Relaxed structures: amorphous Co69Fe16B15

A learned potential made each cell by melting and quenching, and DFT then relaxed it at 0 K.

A cell of the glass, with its volume free (15 B, 69 Co and 16 Fe atoms), relaxed in r2SCAN:
100
Lattice="10.0852 0 0 0 10.0852 0 0 0 10.0852" pbc="T T T"
Co 2.225 1.889 0.001
Co 3.731 4.111 0.219
Co 7.963 7.172 0.193
Co 4.692 8.819 0.312
B 6.625 9.223 0.255
Co 2.289 8.489 0.363
Co 9.715 1.276 0.643
Co 4.778 1.934 0.6
Co 0.733 3.726 0.738
Co 0.131 6.313 0.943
B 1.435 0.234 1.021
Co 7.481 1.078 1.014
Co 8.505 4.794 0.98
Co 3.958 6.471 1.007
Co 6.357 5.519 1.075
Fe 0.004 8.66 1.121
Co 6.565 3.168 1.503
Co 7.916 8.998 1.679
Co 3.344 0.497 1.755
Co 3.015 2.893 2.085
Co 9.025 2.855 2.247
Co 2.147 4.961 2.235
Fe 5.715 9.98 2.25
Co 4.815 4.497 2.388
Co 1.693 7.195 2.402
Co 3.808 8.387 2.44
Fe 1.073 1.784 2.472
Co 8.336 6.861 2.523
Fe 5.98 7.292 2.536
Co 1.601 9.522 2.944
Co 9.948 5.177 2.959
Fe 9.361 0.245 3.051
Co 4.835 1.949 3.144
Fe 7.411 4.775 3.203
Fe 7.235 1.869 3.448
Co 3.729 6.258 3.456
B 5.795 3.553 3.947
Fe 9.978 7.875 3.897
Co 7.495 9.146 3.925
B 9.005 3.722 4.163
Co 2.504 1.794 4.347
Co 1.031 3.661 4.308
Fe 3.582 3.995 4.344
Fe 3.879 10.043 4.329
B 5.959 0.342 4.408
Co 2.67 8.017 4.44
Co 5.64 5.555 4.591
Co 9.526 1.86 4.688
Co 5.319 8.211 4.652
Co 1.427 5.923 4.816
Co 7.471 6.995 4.829
B 9.164 9.563 5.147
Co 7.329 3.495 5.301
Co 9.033 5.433 5.292
Fe 1.287 9.721 5.427
Fe 5.04 2.134 5.493
Co 7.567 0.897 5.589
Fe 3.554 6.137 5.954
B 1.83 7.573 6.109
Co 1.054 2 6.246
B 6.997 5.505 6.178
Co 9.88 7.731 6.308
Fe 7.611 8.725 6.431
Co 5.502 0.056 6.538
Co 3.233 0.97 6.532
Co 2.775 3.689 6.484
Co 3.7 8.65 6.526
Co 5.285 4.255 6.594
Co 0.344 4.138 6.723
Co 5.622 7.013 6.72
Co 8.792 2.321 7.039
Co 9.57 0.083 7.113
B 9.605 5.964 7.238
Co 6.519 2.34 7.397
Co 8.028 4.438 7.484
Co 1.571 6.128 7.476
B 7.479 0.422 7.601
B 1.48 0.551 7.569
Co 1.676 8.642 7.768
B 6.344 5.465 7.875
Co 7.94 6.896 7.891
B 2.311 2.076 7.969
Co 3.984 5.253 8.243
Co 4.22 2.571 8.302
Fe 5.942 8.738 8.357
Co 0.313 2.303 8.647
Co 3.61 7.528 8.58
Co 1.966 3.987 8.697
Fe 3.516 0.151 8.821
B 8.618 1.162 8.858
Co 0.006 7.536 8.946
Co 9.811 4.993 9.015
Co 6.135 0.88 9.163
Co 5.966 3.891 9.222
Co 8.252 9.321 9.157
B 7.525 5.315 9.282
Co 5.688 6.635 9.326
Co 0.654 9.98 9.28
Co 8.188 3.031 9.567
Co 2.047 6.034 9.86

A cell of the glass, with its volume free (15 B, 69 Co and 16 Fe atoms), relaxed in r2SCAN:
100
Lattice="10.0689 0 0 0 10.0689 0 0 0 10.0689" pbc="T T T"
B 0.188 7.7 0.049
Fe 6.719 2.488 0.146
Co 0.682 2.297 0.362
Co 2.048 8.58 0.618
Co 4.762 8.919 0.631
Co 2.281 4.168 0.701
B 8.81 2.567 0.846
Co 9.685 4.64 0.844
Co 7.22 8.905 0.855
Co 9.683 9.327 1.122
B 2.52 1.992 1.242
Fe 7.3 5.063 1.172
B 2.696 6.067 1.241
B 1.426 0.512 1.297
Co 4.95 1.334 1.338
Co 8.697 7.078 1.306
B 5.661 3.518 1.628
Co 7.419 0.935 1.745
Fe 4.572 5.247 1.745
Co 6.003 7.145 2.027
Fe 0.845 6.498 2.105
Co 3.213 0.06 2.284
Co 9.686 1.283 2.317
Fe 3.401 7.64 2.345
Co 3.658 3.002 2.514
Co 8.035 3.184 2.515
Co 0.908 3.644 2.533
Co 5.651 9.554 2.69
B 7.779 6.585 3.028
Fe 1.082 9.041 3.008
Fe 8.213 9.119 3.077
Co 9.075 5.084 3.156
Co 2.65 5.232 3.181
Co 5.99 2.34 3.292
Fe 1.649 1.478 3.41
Co 6.417 5.028 3.41
Co 9.543 7.424 3.877
Co 7.905 1.361 4.128
Co 4.468 6.432 4.101
Fe 4.172 1.221 4.187
Co 6.586 7.574 4.273
Co 4.204 8.705 4.299
Co 9.811 2.872 4.361
Co 2.006 7.231 4.394
Co 2.314 3.367 4.553
Co 9.808 0.169 4.675
Fe 4.635 3.823 4.698
Co 0.694 5.18 4.797
Fe 6.307 9.882 4.897
Co 2.331 9.882 4.976
Fe 7.466 3.561 5.093
Co 8.061 5.915 5.217
B 9.777 6.816 5.747
Co 5.791 5.595 5.762
Co 8.25 8.511 5.758
Co 5.88 1.916 5.933
Co 3.182 5.508 5.913
B 7.921 0.569 6.002
Co 1.054 1.704 5.988
B 9.024 1.908 6.023
Co 0.708 8.544 5.962
Co 3.374 2.063 6.278
Co 5.442 8.002 6.301
Co 3.009 7.889 6.395
Co 4.361 10.032 6.403
Co 9.384 3.959 6.629
Co 1.753 3.836 6.705
B 8.943 5.9 7.064
Co 4.666 3.867 7.23
Co 1.033 6.13 7.16
Co 9.417 10.046 7.326
Co 2.168 0.191 7.418
Co 7.152 4.77 7.412
B 9.49 7.618 7.393
Co 6.758 9.702 7.371
Co 7.353 7.212 7.52
Co 7.656 2.002 7.573
Co 4.918 6.382 7.834
Co 0.033 2.136 8.027
Co 4.846 1.52 8.177
B 2.755 6.929 8.197
B 6.177 3.142 8.311
Co 1.144 8.254 8.322
Co 3.057 4.908 8.485
Co 3.861 8.777 8.457
Co 2.424 2.437 8.558
B 5.83 8.259 8.587
Fe 0.724 4.279 8.834
Fe 8.386 3.697 9.122
Co 9.134 6.139 9.067
Co 8.609 8.577 9.061
Co 0.794 0.215 9.329
Co 6.203 0.237 9.492
Co 5.683 4.74 9.491
Co 8.626 0.97 9.625
Co 1.541 6.314 9.742
Co 6.646 6.868 9.791
Co 3.197 0.568 9.858
Fe 4.189 3.078 9.984
Fe 4.078 6.797 9.979

A cell of the glass, with its volume free (15 B, 69 Co and 16 Fe atoms), relaxed in r2SCAN:
100
Lattice="10.0822 0 0 0 10.0822 0 0 0 10.0822" pbc="T T T"
Co 1.527 7.973 0.013
Fe 6.512 3.055 0.052
B 7.146 7.818 0.344
Fe 6.658 5.775 0.353
B 5.976 9.171 0.371
Co 2.477 0.241 0.524
Co 0.095 5.801 0.557
Co 9.177 8.128 0.577
B 4.696 1.867 0.767
Co 4.44 3.945 0.794
Co 6.811 0.949 0.934
Co 0.685 2.056 0.975
B 9.865 3.873 0.994
Co 2.938 6.168 1.09
B 8.444 4.834 1.304
Co 5.183 7.564 1.322
Co 9.032 0.331 1.391
Fe 1.947 4.071 1.546
B 0.732 9.093 1.461
Co 4.689 0.02 1.739
Co 8.352 2.766 1.709
B 4.959 5.625 1.713
Co 2.871 8.476 2.121
Co 3.244 2.034 2.292
Co 6.703 4.457 2.253
Fe 8.314 6.747 2.312
Fe 0.969 7.101 2.342
Co 7.023 8.886 2.259
Fe 1.313 0.542 2.639
Co 5.799 2.333 2.604
B 9.632 1.707 2.828
Co 9.826 4.865 2.871
B 3.875 6.562 2.897
Co 4.162 4.339 3.128
Co 9.424 8.856 3.108
Co 7.726 0.848 3.331
B 3.445 0.073 3.428
Co 6.034 6.454 3.366
Co 1.073 2.908 3.535
Co 2.032 5.27 3.656
Fe 4.703 8.346 3.753
Co 5.611 0.268 4.167
Co 8.725 3.126 4.18
Fe 1.386 9.12 4.336
Co 8.068 5.556 4.405
Co 4.429 2.26 4.502
Co 6.133 4.293 4.474
Co 0.092 6.848 4.468
Co 2.716 7.345 4.51
Fe 7.49 8.078 4.524
Co 9.733 0.878 4.679
Co 2.363 1.27 4.683
Co 6.773 2.21 5.079
Fe 4.31 5.79 5.089
Co 2.774 3.645 5.271
Fe 0.145 4.558 5.426
Co 9.441 8.86 5.666
Co 7.472 0.192 5.809
Co 3.429 9.505 5.755
Co 0.785 2.398 6.016
Co 5.641 8.569 6.048
B 8.574 2.15 6.052
Co 2.004 5.725 6.162
Co 5.296 3.473 6.425
Co 7.787 4.176 6.41
Fe 6.409 6.244 6.407
Co 8.836 6.579 6.361
Co 1.18 0.144 6.532
Co 5.209 1.005 6.522
Fe 1.436 7.874 6.519
Co 3.078 1.631 7.079
Fe 3.811 7.412 7.213
Co 7.733 8.388 7.196
Co 9.138 0.652 7.404
Co 4.035 5.068 7.397
Co 9.478 3.142 7.635
Co 2.148 3.755 7.57
B 4.509 9.418 7.613
B 6.368 9.879 7.641
Co 7.071 2.012 7.743
Co 0.008 5.449 7.815
Co 9.908 8.505 8.057
Co 2.488 9.525 8.244
Co 6.328 4.714 8.295
Co 1.091 1.649 8.449
Co 4.7 2.9 8.566
Fe 2.079 6.169 8.701
Co 5.87 7.974 8.68
Co 8.127 6.71 8.841
Fe 5.142 0.547 9.213
B 0.043 6.967 9.157
Co 7.76 9.653 9.289
Co 0.924 3.847 9.429
Co 8.456 4.267 9.409
Co 4.49 6.068 9.4
B 3.082 4.413 9.46
Co 8.774 1.851 9.555
Co 0.295 10.041 9.635
Co 2.875 2.368 9.802
Co 3.823 8.457 9.766

A cell of the glass, with its volume free (15 B, 69 Co and 16 Fe atoms), relaxed in r2SCAN:
100
Lattice="10.081 0 0 0 10.081 0 0 0 10.081" pbc="T T T"
Co 3.923 7.269 0.012
Co 0.591 0.752 0.149
Co 4.467 4.911 0.231
Co 6.878 3.754 0.28
B 9.162 6.98 0.323
Co 7.559 8.195 0.328
Co 2.339 9.031 0.278
B 2.016 7.133 0.705
B 7.104 1.857 0.912
Co 0.024 8.635 0.886
Co 8.417 0.183 0.972
Co 6.112 0.026 1.088
Co 3.347 1.045 1.094
Fe 9.227 2.476 1.054
B 0.924 3.998 1.159
Co 7.912 5.814 1.394
Co 5.165 2.635 1.483
Fe 0.469 6.13 1.502
Fe 5.738 7.279 1.468
Fe 3.005 3.78 1.689
B 1.58 10.069 1.763
B 9.476 4.362 2.018
Fe 1.393 2.081 2.12
Co 3.231 6.202 2.122
Co 4.06 8.839 2.053
Co 5.541 5.021 2.254
Fe 7.523 3.639 2.527
Fe 1.657 8.148 2.504
Fe 8.883 7.747 2.721
Co 9.967 0.221 2.907
Co 7.502 1.259 2.902
Co 5.046 0.739 2.981
B 3.577 2.18 2.998
B 6.942 6.432 3.066
Co 1.193 4.597 3.206
Fe 6.628 8.884 3.289
Co 9.581 2.648 3.443
B 0.574 6.612 3.439
Co 2.563 0.348 3.51
Fe 5.684 2.83 3.817
Fe 8.9 5.331 3.783
B 3.201 8.283 3.802
Fe 3.809 4.419 3.905
Co 4.942 7.022 3.866
Co 2.348 6.566 4.334
Co 2.023 2.667 4.351
B 8.663 1.05 4.538
Co 6.518 5.05 4.583
Co 1.234 8.823 4.669
Co 4.558 9.463 4.685
Co 7.479 7.197 4.849
Co 8.933 9.145 4.823
Co 6.606 0.532 5.135
Co 4.062 1.69 5.103
Co 7.707 2.797 5.069
Co 0.459 1.005 5.305
Co 0.007 3.78 5.308
Co 9.998 6.976 5.276
Co 1.884 4.806 5.669
Co 4.196 5.734 5.824
B 3.301 3.499 5.889
Co 3.328 8.032 5.931
Co 5.29 3.657 6.008
Co 5.724 8.011 6.108
Co 8.578 5.345 6.246
Co 2.544 0.247 6.267
B 7.133 3.967 6.568
Co 8.413 0.506 6.705
Co 1.704 2.555 6.83
Co 8.097 8.131 6.887
Co 0.608 8.718 6.932
Co 6.42 5.917 7.007
Co 1.892 6.592 7.054
Co 6.618 2.003 7.239
Fe 9.148 2.859 7.168
Co 4.891 10.049 7.186
B 9.853 6.851 7.276
Co 4.087 2.175 7.418
Co 0.413 4.822 7.745
Fe 0.418 0.917 7.813
Co 2.949 4.372 7.815
Fe 4.2 6.329 8.046
Co 2.985 8.494 8.115
Co 5.4 3.986 8.364
Co 7.811 4.311 8.357
Co 5.891 7.944 8.471
Co 8.388 6.602 8.616
Co 6.938 9.961 8.612
Co 2.661 0.796 8.702
B 1.143 9.282 8.828
Co 9.138 9.286 8.829
Co 8.3 1.79 9.096
Co 0.719 7.211 9.11
Co 1.008 2.953 9.253
Co 5.588 1.713 9.378
Co 3.407 2.877 9.603
Co 6.343 5.969 9.592
Co 4.568 9.545 9.624
Fe 9.463 4.733 9.921
Co 2.089 5.217 9.898
